Relaxed structures from a DFT study of these cases:
- tetrakis(ethylmethylamido)hafnium adsorbed on a full inhibitor layer of acetic acid (bound by AcOH + NH2* → C2H3O2* + NH3; 4.3 per nm²) on amorphous Si3N4 with 4.3 NH2 and 4.3 NH per nm²
- the reaction N-H* + Hf(NEtMe)4 → N-Hf(NEtMe)3* + HNEtMe (Hf(NEtMe)4 = tetrakis(ethylmethylamido)hafnium) at a full inhibitor layer of acetic acid (bound by AcOH + NH2* → C2H3O2* + NH3; 4.3 per nm²) on amorphous Si3N4 with 4.3 NH2 and 4.3 NH per nm²
- the reaction [C2H3O2]* + Hf(NEtMe)4 → NEtMe* + [C2H3O2]Hf(NEtMe)3 (Hf(NEtMe)4 = tetrakis(ethylmethylamido)hafnium) at a full inhibitor layer of acetic acid (bound by AcOH + NH2* → C2H3O2* + NH3; 4.3 per nm²) on amorphous Si3N4 with 4.3 NH2 and 4.3 NH per nm²
- tetrakis(ethylmethylamido)hafnium adsorbed on a full inhibitor layer of acetic acid (bound by AcOH + NH2* → C2H3O2* + NH3; 4.3 per nm²), less one molecule per cell, on amorphous Si3N4 with 4.3 NH2 and 4.3 NH per nm²
- the reaction N-H* + Hf(NEtMe)4 → N-Hf(NEtMe)3* + HNEtMe (Hf(NEtMe)4 = tetrakis(ethylmethylamido)hafnium) at a full inhibitor layer of acetic acid (bound by AcOH + NH2* → C2H3O2* + NH3; 4.3 per nm²), less one molecule per cell, on amorphous Si3N4 with 4.3 NH2 and 4.3 NH per nm²
- the reaction [C2H3O2]* + Hf(NEtMe)4 → NEtMe* + [C2H3O2]Hf(NEtMe)3 (Hf(NEtMe)4 = tetrakis(ethylmethylamido)hafnium) at a full inhibitor layer of acetic acid (bound by AcOH + NH2* → C2H3O2* + NH3; 4.3 per nm²), less one molecule per cell, on amorphous Si3N4 with 4.3 NH2 and 4.3 NH per nm²

They can include metastable forms and reference structures, such as a clean host or a free molecule. Learned potentials proposed many of the starting structures, and made any amorphous part.

A slab (C20H64HfN46O8Si31), relaxed in r2SCAN+rVV10 with the first 39 atoms held:
170
Lattice="10.7284 0 0 0.5929 10.8538 0 0 0 30" pbc="T T F"
H 2.188 4.547 6
H 5.754 2.33 6.18
H 10.494 4.261 6.169
H 3.997 7.335 6.398
H 6.981 8.052 6.418
H 3.483 2.948 6.589
H 6.258 10.457 6.727
H 5.228 4.859 6.786
Si 1.007 4.577 6.898
H 1.956 8.568 7.009
H 10.335 1.802 7.178
N 3.734 6.919 7.282
Si 5.192 1.868 7.478
N 3.711 2.662 7.536
N 8.811 6.255 7.483
H 2.967 10.382 7.474
N 5.474 0.144 7.553
H 8.732 0.884 7.606
H 11.187 8.916 7.608
N 0.959 6.191 7.706
Si 7.428 7.49 7.714
N 8.138 0.096 7.828
Si 4.791 5.75 7.882
Si 2.231 7.385 7.867
N 10.335 8.554 8.019
N 1.193 3.546 8.275
Si 10.277 6.88 8.401
N 3.258 10.443 8.433
Si 10.619 2.415 8.501
N 6.178 6.616 8.522
Si 6.697 0.455 8.707
N 6.376 2.136 8.839
Si 2.889 3.427 8.774
Si 9.291 9.658 8.783
Si 8.696 4.95 8.914
N 7.897 8.588 8.904
N 9.094 3.269 8.985
N 3.942 4.813 9.137
N 2.371 7.853 9.543
Si 2.26 0.796 9.62
N 0.539 1.152 9.584
Si 3.485 9.262 9.634
Si 7.494 3.029 9.829
N 9.795 5.963 9.786
N 7.271 4.738 9.884
N 3.084 2.265 9.995
N 4.981 8.634 10.032
Si 6.641 8.91 10.039
Si 6.418 6.19 10.21
N 7.103 10.525 10.342
N 9.647 10.528 10.322
Si 3.928 5.089 10.83
N 3.424 10.56 10.805
Si 10.524 0.279 10.925
Si 1.961 7.071 11.106
N 7.069 7.565 11.065
N 5.01 6.289 11.241
N 2.296 5.338 11.276
N 7.761 2.456 11.442
Si 10.039 5.749 11.443
Si 8.423 10.345 11.511
Si 3.658 2.449 11.617
N 4.653 3.794 11.639
Si 4.683 7.937 11.638
N 0.967 9.684 11.612
N 11.103 7.066 11.739
N 10.512 4.11 11.811
N 4.743 1.258 12.193
N 3.024 7.99 12.158
N 10.475 1.356 12.322
Si 9.422 2.771 12.328
Si 1.434 4.22 12.321
Si 4.377 10.698 12.257
Si 10.632 8.581 12.424
N 8.945 8.869 12.379
Si 6.445 1.745 12.483
N 8.725 6.007 12.517
Si 7.941 7.494 12.49
N 2.22 2.697 12.567
H 4.886 4.106 12.578
N 5.289 9.268 12.6
N 7.385 0.394 12.897
Si 2.132 9.368 12.859
Si 1.28 1.403 13.278
N 2.958 10.817 13.315
H 8.883 5.63 13.446
H 5.529 9.133 13.574
H 7.747 10.682 13.702
O 6.223 2.786 13.806
O 1.318 4.966 13.842
N 9.025 3.118 13.949
O 6.999 7.546 13.891
N 0.837 8.827 13.875
H 8.361 3.861 14.122
O 3.516 5.18 14.235
H 8.745 2.317 14.495
C 2.356 5.343 14.575
H 0.857 8.239 14.697
N 0.958 1.806 14.908
H 9.88 0.79 14.989
C 5.872 2.284 15.007
C 7.006 6.752 14.978
H 2.912 2.554 15.059
H 9.136 9.409 15.06
O 5.756 1.094 15.212
O 7.858 5.921 15.202
H 4.954 6.547 15.387
C 10.668 1.106 15.677
C 2.141 2.12 15.697
H 4.901 4.043 15.682
C 1.957 5.974 15.873
H 0.883 6.127 15.934
C 5.83 7.007 15.862
C 5.673 3.353 16.031
H 2.475 6.926 15.999
H 5.632 8.076 15.963
H 0.354 0.169 16.09
H 6.592 3.937 16.132
C 8.744 9.607 16.057
H 2.569 1.226 16.176
H 7.837 9.012 16.2
H 8.464 10.651 16.18
H 9.816 2.938 16.434
H 1.905 2.85 16.479
H 2.283 5.328 16.691
C 10.098 1.953 16.811
H 5.991 6.554 16.836
H 3.237 8.922 16.762
O 10.513 8.205 16.893
H 5.395 2.909 16.983
C 9.727 9.185 17.092
H 9.227 1.467 17.256
H 10.825 2.087 17.614
H 2.134 9.938 17.683
C 2.937 9.189 17.788
H 8.443 4.652 17.911
H 10.6 5.822 17.943
H 3.943 6.704 17.885
H 8.197 6.376 18.21
O 9.776 9.777 18.22
H 3.783 9.709 18.26
C 8.609 5.456 18.632
N 2.489 8.05 18.566
C 3.543 7.101 18.832
C 10.1 5.63 18.9
Hf 0.546 8.36 19.04
H 2.273 5.392 19.22
H 10.521 4.686 19.283
H 4.389 7.616 19.319
H 8.061 5.215 19.544
C 3.079 5.95 19.703
N 10.42 6.715 19.825
H 3.903 5.262 19.9
H 2.697 6.315 20.659
N 0.783 9.552 20.667
H 2.853 9.711 20.658
H 9.428 9.845 20.735
H 9.78 0.403 21.216
C 10.081 6.413 21.201
H 9.003 6.271 21.35
C 2.016 9.982 21.308
C 10.332 10.159 21.263
H 1.43 0.226 21.4
H 10.581 5.492 21.535
H 10.404 7.228 21.849
H 10.204 9.877 22.316
H 2.28 8.272 22.606
C 2.244 9.361 22.684
H 3.188 9.707 23.111
H 1.449 9.624 23.384

A slab (C9H37N43O6Si31), relaxed in r2SCAN+rVV10 with the first 39 atoms held:
126
Lattice="10.7284 0 0 0.5929 10.8538 0 0 0 30" pbc="T T F"
H 2.188 4.547 6
H 5.754 2.33 6.18
H 10.494 4.261 6.169
H 3.997 7.335 6.398
H 6.981 8.052 6.417
H 3.483 2.948 6.589
H 6.258 10.457 6.727
H 5.228 4.859 6.786
Si 1.007 4.577 6.898
H 1.956 8.568 7.009
H 10.335 1.802 7.178
N 3.734 6.919 7.282
Si 5.192 1.868 7.478
N 3.711 2.662 7.536
N 8.811 6.255 7.483
H 2.967 10.382 7.474
N 5.474 0.144 7.553
H 8.732 0.884 7.606
H 11.187 8.916 7.608
N 0.959 6.191 7.706
Si 7.428 7.49 7.714
N 8.138 0.096 7.828
Si 4.791 5.75 7.882
Si 2.231 7.385 7.867
N 10.335 8.554 8.019
N 1.193 3.546 8.275
Si 10.277 6.88 8.401
N 3.258 10.443 8.433
Si 10.619 2.415 8.501
N 6.178 6.616 8.522
Si 6.697 0.455 8.707
N 6.376 2.136 8.839
Si 2.889 3.427 8.774
Si 9.291 9.658 8.783
Si 8.696 4.95 8.914
N 7.897 8.588 8.904
N 9.094 3.269 8.985
N 3.942 4.813 9.137
N 2.371 7.853 9.543
Si 2.26 0.796 9.62
N 0.54 1.151 9.579
Si 3.487 9.261 9.632
Si 7.495 3.03 9.832
N 9.793 5.963 9.787
N 7.271 4.738 9.884
N 3.075 2.269 10.003
N 4.982 8.631 10.026
Si 6.642 8.91 10.04
Si 6.42 6.191 10.211
N 7.103 10.526 10.342
N 9.646 10.533 10.317
Si 3.93 5.087 10.83
N 3.425 10.558 10.803
Si 10.521 0.286 10.919
Si 1.964 7.066 11.101
N 7.067 7.566 11.069
N 5.011 6.287 11.24
N 2.298 5.335 11.275
N 7.761 2.463 11.449
Si 10.038 5.747 11.444
Si 8.425 10.341 11.508
Si 3.658 2.451 11.626
N 4.654 3.794 11.639
Si 4.687 7.936 11.634
N 0.965 9.691 11.605
N 11.106 7.063 11.732
N 10.518 4.11 11.811
N 3.027 7.988 12.149
N 4.746 1.257 12.191
N 10.48 1.359 12.316
Si 9.425 2.77 12.337
Si 1.436 4.227 12.327
Si 4.38 10.699 12.255
Si 10.636 8.579 12.408
N 8.952 8.864 12.364
Si 6.449 1.738 12.49
N 8.726 6.007 12.522
Si 7.944 7.495 12.494
N 2.225 2.705 12.594
H 4.902 4.107 12.574
N 5.286 9.268 12.595
Si 2.137 9.368 12.839
N 7.39 0.386 12.894
Si 1.28 1.4 13.284
N 2.957 10.816 13.309
H 8.856 5.592 13.44
H 5.565 9.141 13.558
H 7.818 10.689 13.725
O 6.224 2.78 13.808
O 1.328 4.993 13.85
O 7.013 7.581 13.896
N 0.848 8.805 13.861
N 9.027 3.141 13.953
H 8.266 3.787 14.111
O 3.53 5.263 14.188
C 2.376 5.407 14.548
H 8.907 2.35 14.567
H 0.929 8.116 14.593
H 9.949 0.529 14.895
N 0.89 1.765 14.902
C 5.817 2.281 14.996
C 6.974 6.8 14.993
O 5.672 1.095 15.192
H 2.607 2.93 15.154
O 7.774 5.923 15.223
H 4.901 6.841 15.344
C 10.604 1.01 15.628
H 4.9 4.093 15.614
C 1.912 2.343 15.754
C 2.009 6.055 15.854
H 2.465 7.046 15.906
C 5.812 7.147 15.868
C 5.603 3.356 16.011
H 0.931 6.122 15.988
H 5.766 8.225 16.034
H 1.732 10.157 16.046
H 9.99 1.712 16.215
H 6.544 3.886 16.181
H 2.505 1.588 16.286
H 1.449 3.006 16.497
C 1.015 10.792 16.569
H 2.439 5.465 16.665
H 5.881 6.617 16.814
H 5.235 2.924 16.937
H 10.923 10.165 16.926
H 0.913 0.374 17.44

A molecule (C11H27HfN3O2), relaxed in r2SCAN+rVV10:
44
C11H27HfN3O2
C -4.203 1.099 -1.847
C -2.905 0.768 -1.187
O -2.795 0.734 0.075
O -1.885 0.489 -1.897
H -4.561 0.213 -2.376
H -4.045 1.873 -2.598
H -4.943 1.416 -1.118
Hf -0.606 0.135 -0.099
C -1.836 -2.664 -0.275
C -1.152 -2.61 1.084
N -0.572 -1.306 1.332
C 0.024 -1.22 2.649
H -1.137 -2.418 -1.084
H -2.683 -1.973 -0.313
H -2.224 -3.661 -0.483
H -1.883 -2.858 1.87
H -0.373 -3.389 1.135
H 0.836 -1.952 2.77
H -0.713 -1.419 3.44
H 0.443 -0.227 2.816
C 3.233 -1.251 -0.933
C 1.768 -1.612 -1.167
N 0.893 -0.463 -1.341
C 1.118 0.218 -2.603
H 3.329 -0.611 -0.054
H 3.662 -0.724 -1.786
H 3.828 -2.153 -0.77
H 1.699 -2.269 -2.051
H 1.409 -2.19 -0.311
H 0.394 1.024 -2.74
H 1.008 -0.467 -3.457
H 2.119 0.664 -2.667
C 2.512 2.246 1.511
C 1.446 2.454 0.439
N 0.184 1.793 0.728
C -0.554 2.407 1.821
H 3.449 2.724 1.218
H 2.7 1.18 1.654
H 2.212 2.67 2.471
H 1.822 2.068 -0.512
H 1.273 3.533 0.302
H -0.764 3.467 1.617
H -0.014 2.354 2.775
H -1.515 1.907 1.966
